Relaxed structures: P63mc CdS(0001)B on F-43m InP(111)A

4 cells of CdS(0001)B on 4 of InP(111)A, with [2-1-10] along [10-1]; the film is strained by +0.3% and +0.3% in the plane and −0.3% along its normal. The learned potential PET-MAD placed the film on the substrate, for up to three pairs of terminations. DFT then relaxed up to 6 Å on each side of the interface, with the rest of the substrate held and the rest of the film rigid, and the same atoms of each slab alone.

The interface (28 Cd, 28 In, 28 P and 28 S atoms), relaxed in r2SCAN+rVV10:
112
Lattice="8.3241 0 0 4.162 7.2089 0 0 0 60.48" pbc="T T F"
In 2.091 1.188 7.634
P 10.403 6.006 8.712
P 4.054 2.339 8.928
P 8.445 2.329 8.92
P 6.247 6.134 8.932
In 6.249 3.601 9.444
In 10.407 3.769 9.855
In 8.472 7.128 9.859
In 12.339 7.119 9.856
P 6.243 3.603 12.139
P 2.084 3.61 12.385
P 4.159 7.205 12.383
P 8.328 7.207 12.385
In 2.081 1.202 13.153
In 6.243 1.202 13.153
In 4.162 4.806 13.153
In 8.324 4.806 13.153
P 2.081 1.202 15.702
P 6.243 1.202 15.702
P 4.162 4.806 15.702
P 8.324 4.806 15.702
In 4.162 2.403 16.551
In 8.324 2.403 16.551
In 6.243 6.007 16.551
In 10.405 6.007 16.551
P 4.162 2.403 19.1
P 8.324 2.403 19.1
P 6.243 6.007 19.1
P 10.405 6.007 19.1
In 0 0 19.949
In 4.162 0 19.949
In 2.081 3.604 19.949
In 6.243 3.604 19.949
P 0 0 22.498
P 4.162 0 22.498
P 2.081 3.604 22.498
P 6.243 3.604 22.498
In 2.081 1.202 23.348
In 6.243 1.202 23.348
In 4.162 4.806 23.348
In 8.324 4.806 23.348
P 2.082 1.201 25.9
P 6.251 1.2 25.899
P 4.166 4.812 25.899
P 8.329 4.807 25.885
In 4.166 2.404 26.728
In 8.327 2.412 26.748
In 6.253 6.004 26.748
In 10.402 6.004 26.749
P 4.169 2.403 29.3
P 8.33 2.38 29.291
P 6.228 6.021 29.292
P 10.435 6.022 29.292
In 6.282 3.624 29.995
In 10.378 3.624 29.995
In 8.33 7.17 29.995
Cd 0.005 0.001 30.081
S 4.175 0.003 32.572
S 2.097 3.601 32.572
S 6.251 3.601 32.572
S 4.175 7.207 32.662
Cd 2.085 1.195 33.416
Cd 6.262 1.194 33.415
Cd 4.172 4.813 33.416
Cd 8.335 4.804 33.398
S 8.345 4.803 35.934
S 2.106 1.201 35.954
S 6.259 1.201 35.954
S 4.183 4.799 35.954
Cd 2.103 3.603 36.767
Cd 6.265 3.603 36.767
Cd 4.184 7.207 36.767
Cd 8.346 7.207 36.767
S 2.1 3.602 39.312
S 6.262 3.602 39.312
S 4.181 7.206 39.312
S 8.343 7.206 39.312
Cd 2.101 1.198 40.141
Cd 6.263 1.198 40.141
Cd 4.182 4.803 40.141
Cd 8.344 4.803 40.141
S 2.104 1.199 42.684
S 6.266 1.199 42.684
S 4.185 4.804 42.684
S 8.347 4.804 42.684
Cd 2.103 3.603 43.507
Cd 6.265 3.603 43.507
Cd 4.184 7.207 43.507
Cd 8.346 7.207 43.507
S 2.1 3.602 46.052
S 6.262 3.602 46.052
S 4.181 7.206 46.052
S 8.343 7.206 46.052
Cd 2.101 1.198 46.88
Cd 6.263 1.198 46.88
Cd 4.182 4.803 46.88
Cd 8.344 4.803 46.88
S 2.09 1.207 49.433
S 6.289 1.207 49.432
S 4.187 4.798 49.367
S 8.349 4.773 49.433
Cd 8.353 7.2 50.179
Cd 2.158 3.629 50.298
Cd 6.215 3.629 50.298
Cd 4.19 7.143 50.288
S 2.28 3.693 52.818
S 6.089 3.694 52.818
S 4.192 6.986 52.807
S 8.355 7.197 52.759
Cd 1.975 1.262 52.855
Cd 6.416 1.267 52.858
Cd 8.346 4.636 52.864

The strained slab of P63mc CdS(0001)B alone (28 Cd and 28 S atoms), relaxed in r2SCAN+rVV10:
56
Lattice="8.3241 0 0 4.162 7.2089 0 0 0 34.56" pbc="T T F"
Cd 8.339 2.387 6.616
S 8.344 7.2 7.426
S 8.345 0.083 7.598
S 6.344 3.545 7.593
S 10.338 3.546 7.586
Cd 4.175 4.79 8.245
Cd 2.266 1.094 8.533
Cd 6.094 1.092 8.535
Cd 8.337 4.987 8.53
S 4.185 4.798 10.836
S 2.108 1.192 11.036
S 6.262 1.192 11.038
S 8.347 4.804 11.034
Cd 2.105 3.598 11.797
Cd 6.267 3.598 11.797
Cd 4.186 7.202 11.797
Cd 8.348 7.202 11.797
S 2.102 3.597 14.342
S 6.264 3.597 14.342
S 4.183 7.201 14.342
S 8.345 7.201 14.342
Cd 2.103 1.194 15.17
Cd 6.265 1.194 15.17
Cd 4.184 4.798 15.17
Cd 8.346 4.798 15.17
S 2.106 1.195 17.714
S 6.268 1.195 17.714
S 4.187 4.799 17.714
S 8.349 4.799 17.714
Cd 2.105 3.598 18.537
Cd 6.267 3.598 18.537
Cd 4.186 7.202 18.537
Cd 8.348 7.202 18.537
S 2.102 3.597 21.082
S 6.264 3.597 21.082
S 4.183 7.201 21.082
S 8.345 7.201 21.082
Cd 2.103 1.194 21.91
Cd 6.265 1.194 21.91
Cd 4.184 4.798 21.91
Cd 8.346 4.798 21.91
S 4.188 4.793 24.397
S 2.092 1.202 24.462
S 6.291 1.202 24.462
S 8.35 4.769 24.463
Cd 8.354 7.195 25.209
Cd 2.16 3.624 25.328
Cd 6.217 3.624 25.328
Cd 4.191 7.139 25.318
S 2.282 3.688 27.847
S 6.091 3.689 27.848
S 4.193 6.981 27.837
S 8.357 7.192 27.789
Cd 1.977 1.257 27.885
Cd 6.417 1.262 27.888
Cd 8.348 4.631 27.894

The interface (28 Cd, 28 In, 28 P and 28 S atoms), relaxed in r2SCAN+rVV10:
112
Lattice="8.3241 0 0 4.162 7.2089 0 0 0 60.48" pbc="T T F"
P 4.209 2.432 6.94
P 8.28 2.431 6.937
P 6.242 5.951 6.936
In 0.385 0.223 8.037
In 3.786 0.215 8.03
In 2.081 3.165 8.036
In 6.245 3.604 8.012
P 10.407 3.626 10.547
P 8.344 7.197 10.546
P 12.468 7.197 10.547
P 6.245 3.603 10.574
In 2.082 1.201 11.412
In 6.243 1.217 11.397
In 4.178 4.798 11.397
In 8.311 4.798 11.397
P 2.081 1.202 13.953
P 6.243 1.202 13.953
P 4.162 4.806 13.953
P 8.324 4.806 13.953
In 4.162 2.403 14.803
In 8.324 2.403 14.803
In 6.243 6.007 14.803
In 10.405 6.007 14.803
P 4.162 2.403 17.351
P 8.324 2.403 17.351
P 6.243 6.007 17.351
P 10.405 6.007 17.351
In 0 0 18.201
In 4.162 0 18.201
In 2.081 3.604 18.201
In 6.243 3.604 18.201
P 0 0 20.75
P 4.162 0 20.75
P 2.081 3.604 20.75
P 6.243 3.604 20.75
In 2.081 1.202 21.599
In 6.243 1.202 21.599
In 4.162 4.806 21.599
In 8.324 4.806 21.599
P 2.081 1.202 24.148
P 6.243 1.202 24.148
P 4.162 4.806 24.148
P 8.324 4.806 24.148
In 4.161 2.402 25
In 8.323 2.406 24.992
In 6.245 6.005 24.992
In 10.401 6.005 24.991
P 8.329 2.397 27.536
P 6.24 6.015 27.536
P 10.42 6.016 27.534
P 4.167 2.407 27.562
In 0.004 0.003 28.433
In 6.26 3.615 28.355
In 10.397 3.615 28.355
In 8.329 7.197 28.355
P 0.009 0.005 30.892
S 4.174 0.021 30.865
S 2.106 3.602 30.865
S 6.245 3.606 30.864
Cd 2.025 1.168 31.707
Cd 6.318 1.171 31.707
Cd 8.337 4.812 31.689
Cd 4.172 4.887 31.708
S 2.111 1.215 34.245
S 6.251 1.215 34.245
S 4.182 4.799 34.245
S 8.344 4.813 34.211
Cd 0.021 0.007 35.047
Cd 4.183 0.008 35.062
Cd 2.102 3.612 35.062
Cd 6.265 3.612 35.062
S 0.021 0.004 37.593
S 4.183 0.004 37.593
S 2.102 3.609 37.593
S 6.264 3.609 37.593
Cd 2.101 1.206 38.417
Cd 6.263 1.206 38.417
Cd 4.182 4.81 38.417
Cd 8.344 4.81 38.417
S 2.098 1.207 40.961
S 6.26 1.207 40.961
S 4.179 4.811 40.961
S 8.341 4.811 40.961
Cd 0.018 0.006 41.79
Cd 4.18 0.006 41.79
Cd 2.099 3.61 41.79
Cd 6.261 3.61 41.79
S 0.021 0.004 44.333
S 4.183 0.004 44.333
S 2.102 3.609 44.333
S 6.264 3.609 44.333
Cd 2.101 1.206 45.156
Cd 6.263 1.206 45.156
Cd 4.182 4.81 45.156
Cd 8.344 4.81 45.156
S 2.098 1.207 47.701
S 6.26 1.207 47.701
S 4.179 4.811 47.701
S 8.341 4.811 47.701
Cd 8.34 0.035 48.413
Cd 6.288 3.593 48.42
Cd 10.395 3.594 48.422
Cd 4.179 0.004 48.826
S 0.02 0.022 50.93
S 2.11 3.62 50.937
S 6.267 3.618 50.937
Cd 4.187 4.829 51.056
S 4.187 0.009 51.494
Cd 1.892 1.339 52.079
Cd 6.476 1.338 52.085
Cd 8.351 4.567 52.08
S 8.348 2.413 53.563

The strained slab of P63mc CdS(0001)B alone (28 Cd and 28 S atoms), relaxed in r2SCAN+rVV10:
56
Lattice="8.3241 0 0 4.162 7.2089 0 0 0 35.84" pbc="T T F"
S 6.333 3.646 6.506
S 10.378 3.643 6.505
S 8.354 7.15 6.505
Cd 2.526 1.447 7.488
Cd 5.858 1.448 7.483
Cd 4.192 4.333 7.483
Cd 8.354 4.813 7.492
S 2.109 1.207 9.974
S 6.284 1.206 9.969
S 4.196 4.822 9.97
S 8.358 4.815 10.042
Cd 0.035 0.01 10.819
Cd 4.199 0.004 10.817
Cd 2.112 3.619 10.817
Cd 6.283 3.617 10.816
S 0.035 0.006 13.349
S 4.197 0.006 13.349
S 2.116 3.611 13.349
S 6.279 3.611 13.349
Cd 2.116 1.207 14.172
Cd 6.278 1.207 14.172
Cd 4.197 4.812 14.172
Cd 8.359 4.812 14.172
S 2.113 1.208 16.717
S 6.275 1.208 16.717
S 4.194 4.813 16.717
S 8.356 4.813 16.717
Cd 0.033 0.007 17.545
Cd 4.195 0.007 17.545
Cd 2.114 3.612 17.545
Cd 6.276 3.612 17.545
S 0.035 0.006 20.089
S 4.197 0.006 20.089
S 2.116 3.611 20.089
S 6.279 3.611 20.089
Cd 2.116 1.207 20.912
Cd 6.278 1.207 20.912
Cd 4.197 4.812 20.912
Cd 8.359 4.812 20.912
S 2.113 1.208 23.457
S 6.275 1.208 23.457
S 4.194 4.813 23.457
S 8.356 4.813 23.457
Cd 0.031 0.036 24.168
Cd 2.086 3.595 24.178
Cd 6.303 3.594 24.176
Cd 4.194 0.006 24.581
S 0.035 0.023 26.685
S 2.124 3.621 26.692
S 6.281 3.62 26.692
Cd 4.202 4.831 26.811
S 4.202 0.01 27.249
Cd 1.906 1.34 27.835
Cd 6.49 1.34 27.841
Cd 8.366 4.569 27.835
S 8.363 2.415 29.318

The interface (28 Cd, 28 In, 28 P and 28 S atoms), relaxed in r2SCAN+rVV10:
112
Lattice="8.3241 0 0 4.162 7.2089 0 0 0 60.48" pbc="T T F"
P 4.209 2.432 7.362
P 8.28 2.431 7.359
P 6.242 5.951 7.358
In 6.245 3.604 8.434
In 0.385 0.223 8.46
In 3.786 0.215 8.452
In 2.081 3.165 8.458
P 6.245 3.603 10.996
P 10.407 3.626 10.969
P 8.344 7.197 10.968
P 12.468 7.197 10.969
In 2.082 1.201 11.835
In 6.243 1.217 11.82
In 4.178 4.798 11.819
In 8.311 4.798 11.819
P 2.081 1.202 14.375
P 6.243 1.202 14.375
P 4.162 4.806 14.375
P 8.324 4.806 14.375
In 4.162 2.403 15.225
In 8.324 2.403 15.225
In 6.243 6.007 15.225
In 10.405 6.007 15.225
P 4.162 2.403 17.773
P 8.324 2.403 17.773
P 6.243 6.007 17.773
P 10.405 6.007 17.773
In 0 0 18.623
In 4.162 0 18.623
In 2.081 3.604 18.623
In 6.243 3.604 18.623
P 0 0 21.172
P 4.162 0 21.172
P 2.081 3.604 21.172
P 6.243 3.604 21.172
In 2.081 1.202 22.021
In 6.243 1.202 22.021
In 4.162 4.806 22.021
In 8.324 4.806 22.021
P 2.081 1.202 24.57
P 6.243 1.202 24.57
P 4.162 4.806 24.57
P 8.324 4.806 24.57
In 4.17 2.404 25.405
In 6.231 6 25.35
In 10.408 6.013 25.403
In 8.306 2.396 25.524
P 6.478 6.159 27.81
P 10.495 6.065 27.949
P 4.258 2.461 27.955
P 8.217 2.369 28.235
In 10.404 3.605 28.411
In 6.149 3.89 28.921
In 4.344 7.038 28.889
In 4.355 0.115 29.001
P 5.251 5.507 30.832
Cd 7.45 6.754 31.331
S 6.69 1.642 32.608
S 2.558 1.553 32.853
S 4.599 5.22 32.855
S 8.717 5.313 33.035
Cd 2.436 3.959 33.59
Cd 0.372 0.588 33.676
Cd 6.762 3.876 33.722
Cd 4.789 0.59 33.841
S 0.407 0.424 36.212
S 2.502 4.029 36.162
S 6.648 4.023 36.247
S 4.582 0.435 36.322
Cd 2.494 1.627 37.055
Cd 6.656 1.627 37.055
Cd 4.575 5.232 37.055
Cd 8.737 5.232 37.055
S 2.491 1.628 39.6
S 6.653 1.628 39.6
S 4.572 5.233 39.6
S 8.734 5.233 39.6
Cd 0.411 0.427 40.428
Cd 4.573 0.427 40.428
Cd 2.492 4.032 40.428
Cd 6.654 4.032 40.428
S 0.413 0.426 42.971
S 4.576 0.426 42.971
S 2.495 4.031 42.971
S 6.657 4.031 42.971
Cd 2.494 1.627 43.795
Cd 6.656 1.627 43.795
Cd 4.575 5.232 43.795
Cd 8.737 5.232 43.795
S 2.491 1.628 46.34
S 6.653 1.628 46.34
S 4.572 5.233 46.34
S 8.734 5.233 46.34
Cd 0.411 0.427 47.168
Cd 4.573 0.427 47.168
Cd 2.492 4.032 47.168
Cd 6.654 4.032 47.168
S 4.577 0.432 49.655
S 0.415 0.457 49.721
S 2.481 4.023 49.72
S 6.68 4.023 49.72
Cd 4.581 5.239 50.467
Cd 2.549 1.601 50.586
Cd 6.606 1.601 50.586
Cd 8.742 5.295 50.576
S 4.584 5.242 53.047
S 2.671 1.537 53.105
S 6.48 1.536 53.105
Cd 2.366 3.968 53.143
Cd 6.806 3.963 53.146
S 8.744 5.453 53.095
Cd 0.413 0.594 53.152
